Relaxed structures from a DFT study of one H2O molecule on free-standing graphene with a divacancy

They can include metastable forms, forms that only their symmetry keeps from distorting, and reference structures, such as a clean host or a free molecule. Many lattices were held, and may come from another functional. Learned potentials proposed many of the starting structures, and made any amorphous part.

A sheet (70 C, 2 H and 1 O atoms), relaxed in r2SCAN+rVV10:
73
Lattice="14.7365 0 0 -7.3683 12.7622 0 0 0 14" pbc="T T F"
C 1.771 0.018 3.836
C 4.295 0.302 3.836
C 6.75 0.349 3.835
C 9.195 0.387 3.833
C 11.639 0.452 3.831
C -0.869 1.543 3.832
C 1.691 1.476 3.835
C 4.237 1.711 3.836
C 6.705 1.773 3.835
C 9.141 1.802 3.834
C 11.54 1.846 3.832
C 0.432 2.203 3.834
C 2.955 2.322 3.835
C 5.466 2.465 3.836
C 7.919 2.503 3.835
C 10.347 2.535 3.833
C 12.797 2.458 3.832
C 0.534 3.72 3.834
C 3.001 3.787 3.835
C -1.886 3.87 3.833
C 5.478 3.889 3.836
C 7.929 3.931 3.835
C 10.379 3.946 3.834
C -0.636 4.525 3.834
C 1.779 4.492 3.835
C 4.24 4.571 3.835
C 6.708 4.636 3.836
C 11.632 4.607 3.834
C 9.16 4.654 3.835
C -3.073 6.02 3.835
C -0.598 5.966 3.834
C 1.838 5.957 3.835
C 4.292 6.031 3.835
C 6.74 6.075 3.836
C 9.186 6.07 3.836
C -1.817 6.693 3.835
C 0.63 6.688 3.835
C 3.077 6.733 3.835
C 10.442 6.743 3.836
C 5.531 6.806 3.836
C 7.967 6.797 3.836
C -1.791 8.11 3.835
C 0.661 8.127 3.835
C -4.262 8.156 3.836
C 3.129 8.193 3.835
C 8.005 8.239 3.836
C 5.59 8.272 3.836
C -3.01 8.817 3.836
C -0.56 8.832 3.835
C 1.892 8.874 3.835
C 9.255 8.893 3.837
C 4.368 8.977 3.835
C 6.836 9.043 3.836
C -2.978 10.228 3.837
C -5.428 10.305 3.837
C -0.549 10.26 3.835
C 1.903 10.298 3.835
C 4.414 10.441 3.834
C 6.937 10.561 3.836
C -4.171 10.917 3.837
C -1.771 10.961 3.836
C 0.665 10.99 3.835
C 3.132 11.052 3.834
C 8.238 11.221 3.836
C 5.677 11.288 3.834
C -4.27 12.311 3.837
C -1.826 12.377 3.836
C 0.619 12.415 3.835
C 3.074 12.461 3.833
C 5.598 12.744 3.832
H 6.371 12.688 9.095
O 5.43 12.53 9.233
H 5.351 12.312 10.169

A sheet (70 C, 2 H and 1 O atoms), relaxed in r2SCAN+rVV10:
73
Lattice="14.7365 0 0 -7.3683 12.7622 0 0 0 14" pbc="T T F"
H -6.285 12.622 6.178
C 1.945 0.383 6.536
C 1.859 1.753 6.724
C 0.586 2.44 6.781
C 0.597 3.875 6.846
C -4.272 12.41 6.83
C -0.663 1.788 6.888
C 4.301 1.774 6.944
C 3.072 2.481 6.899
C 12.87 2.495 6.933
C -1.851 3.909 6.907
C 3.066 3.896 6.939
C -0.619 4.603 6.889
C 1.83 4.597 6.899
C 11.657 4.613 6.935
C -3.073 6.028 6.94
C -0.613 6.025 6.929
C -1.842 6.734 6.949
C 4.316 0.356 6.956
C 6.757 0.356 7.049
O 14.025 0.411 7
C 6.752 1.775 7.03
C 9.199 1.775 7.039
C 11.641 1.788 7.002
C 5.526 2.486 6.995
C 7.976 2.485 7.027
C 10.426 2.489 7.002
C 5.522 3.901 6.997
C 7.975 3.904 7.004
C 10.43 3.908 6.967
C 4.291 4.609 6.984
C 6.751 4.611 7.004
C 9.204 4.613 6.98
C 1.837 6.018 6.951
C 4.293 6.03 7.004
C 6.751 6.03 7.012
C 9.207 6.028 6.977
C 0.611 6.733 6.958
C 3.068 6.737 7.004
C 5.523 6.742 7.024
C 7.978 6.733 7.013
C 10.438 6.732 6.957
C -4.292 8.147 6.981
C -1.84 8.152 6.984
C 0.614 8.154 7.003
C 9.218 8.847 7.049
C -3.068 8.858 7
C -0.61 8.861 7.003
C 1.843 8.866 7.049
C -3.072 10.282 7.002
C -0.612 10.28 7.022
C -4.292 10.986 7.001
C -1.837 10.99 7.005
C -1.833 12.406 7.024
C 9.202 0.36 7.07
C 11.643 0.369 7.07
C 3.075 8.163 7.056
C 5.527 8.159 7.068
C 7.982 8.151 7.062
C 4.302 8.879 7.107
C 6.756 8.861 7.107
C 1.844 10.281 7.077
C 0.616 10.99 7.057
C 3.073 10.997 7.116
C 0.611 12.409 7.066
C 3.057 12.411 7.098
C 5.488 12.443 7.114
C -5.515 10.257 7.173
C 4.311 10.308 7.159
C 5.548 11.035 7.222
C 6.78 10.276 7.279
C 8.009 10.887 7.466
H -6.705 11.896 7.822

A sheet (70 C, 2 H and 1 O atoms), relaxed in r2SCAN+rVV10:
73
Lattice="14.7365 0 0 -7.3683 12.7622 0 0 0 14" pbc="T T F"
C 1.78 0.024 5.52
C 4.301 0.304 5.525
C 6.756 0.35 5.524
C 9.201 0.388 5.521
C 11.644 0.453 5.516
C -0.862 1.546 5.519
C 1.7 1.48 5.517
C 4.244 1.713 5.522
C 6.711 1.774 5.523
C 9.147 1.803 5.522
C 11.546 1.847 5.52
C 0.441 2.207 5.517
C 2.962 2.325 5.519
C 5.473 2.467 5.522
C 7.925 2.505 5.523
C 10.353 2.536 5.522
C 12.803 2.46 5.522
C 0.541 3.723 5.519
C 3.007 3.789 5.518
C -1.88 3.872 5.524
C 5.484 3.891 5.522
C 7.935 3.932 5.524
C 10.385 3.948 5.525
C -0.63 4.527 5.522
C 1.786 4.494 5.518
C 4.247 4.572 5.52
C 6.714 4.637 5.523
C 11.638 4.608 5.526
C 9.167 4.655 5.526
C -3.067 6.021 5.528
C -0.592 5.968 5.523
C 1.845 5.959 5.519
C 4.299 6.032 5.519
C 6.746 6.076 5.524
C 9.192 6.072 5.528
C -1.811 6.694 5.527
C 0.636 6.69 5.521
C 3.083 6.734 5.518
C 10.448 6.745 5.53
C 5.537 6.807 5.521
C 7.973 6.798 5.527
C -1.785 8.111 5.528
C 0.667 8.129 5.522
C -4.256 8.158 5.532
C 3.135 8.194 5.518
C 8.011 8.239 5.528
C 5.595 8.272 5.52
C -3.004 8.818 5.532
C -0.554 8.834 5.525
C 1.897 8.875 5.519
C 9.261 8.894 5.532
C 4.374 8.977 5.517
C 6.841 9.043 5.523
C -2.972 10.23 5.531
C -5.422 10.306 5.532
C -0.544 10.261 5.525
C 1.909 10.299 5.519
C 4.419 10.441 5.515
C 6.94 10.56 5.52
C -4.165 10.919 5.531
C -1.766 10.963 5.528
C 0.67 10.992 5.522
C 3.138 11.053 5.517
C 8.243 11.22 5.526
C 5.681 11.286 5.514
C -4.263 12.313 5.526
C -1.82 12.378 5.526
C 0.625 12.416 5.522
C 3.08 12.462 5.518
C 5.602 12.742 5.513
H -0.391 0.682 7.876
H -6.975 12.142 7.909
O 14.709 0.029 8.487

A sheet (70 C, 2 H and 1 O atoms), relaxed in r2SCAN+rVV10:
73
Lattice="14.7365 0 0 -7.3683 12.7622 0 0 0 14" pbc="T T F"
C 1.788 0.023 5.517
C 4.31 0.304 5.521
C 6.765 0.35 5.522
C 9.21 0.388 5.521
C 11.653 0.453 5.518
C -0.853 1.546 5.52
C 1.709 1.48 5.515
C 4.253 1.713 5.519
C 6.72 1.774 5.521
C 9.156 1.803 5.523
C 11.555 1.847 5.523
C 0.45 2.207 5.516
C 2.971 2.325 5.516
C 5.482 2.467 5.519
C 7.934 2.505 5.522
C 10.362 2.536 5.524
C 12.812 2.46 5.524
C 0.549 3.723 5.519
C 3.016 3.789 5.516
C -1.871 3.872 5.525
C 5.493 3.891 5.518
C 7.944 3.932 5.522
C 10.394 3.948 5.525
C -0.621 4.527 5.522
C 1.795 4.494 5.517
C 4.255 4.572 5.517
C 6.723 4.637 5.52
C 11.647 4.608 5.526
C 9.175 4.655 5.524
C -3.058 6.021 5.526
C -0.583 5.968 5.522
C 1.853 5.959 5.518
C 4.307 6.032 5.516
C 6.754 6.076 5.52
C 9.201 6.072 5.525
C -1.802 6.694 5.525
C 0.644 6.69 5.52
C 3.092 6.734 5.517
C 10.457 6.745 5.526
C 5.546 6.807 5.518
C 7.982 6.798 5.522
C -1.776 8.111 5.525
C 0.676 8.129 5.52
C -4.248 8.158 5.527
C 3.144 8.194 5.516
C 8.02 8.24 5.523
C 5.604 8.272 5.517
C -2.995 8.818 5.527
C -0.545 8.834 5.523
C 1.906 8.875 5.518
C 9.27 8.894 5.527
C 4.383 8.977 5.516
C 6.849 9.043 5.519
C -2.963 10.23 5.527
C -5.413 10.306 5.527
C -0.535 10.261 5.523
C 1.917 10.299 5.519
C 4.428 10.441 5.515
C 6.949 10.56 5.517
C -4.156 10.919 5.526
C -1.757 10.963 5.524
C 0.679 10.992 5.521
C 3.146 11.053 5.517
C 8.251 11.22 5.522
C 5.69 11.286 5.514
C -4.254 12.313 5.522
C -1.811 12.378 5.523
C 0.634 12.416 5.521
C 3.089 12.462 5.519
C 5.61 12.742 5.514
H -0.35 0.726 7.917
H -6.927 12.187 7.876
O -0.011 0.023 8.486
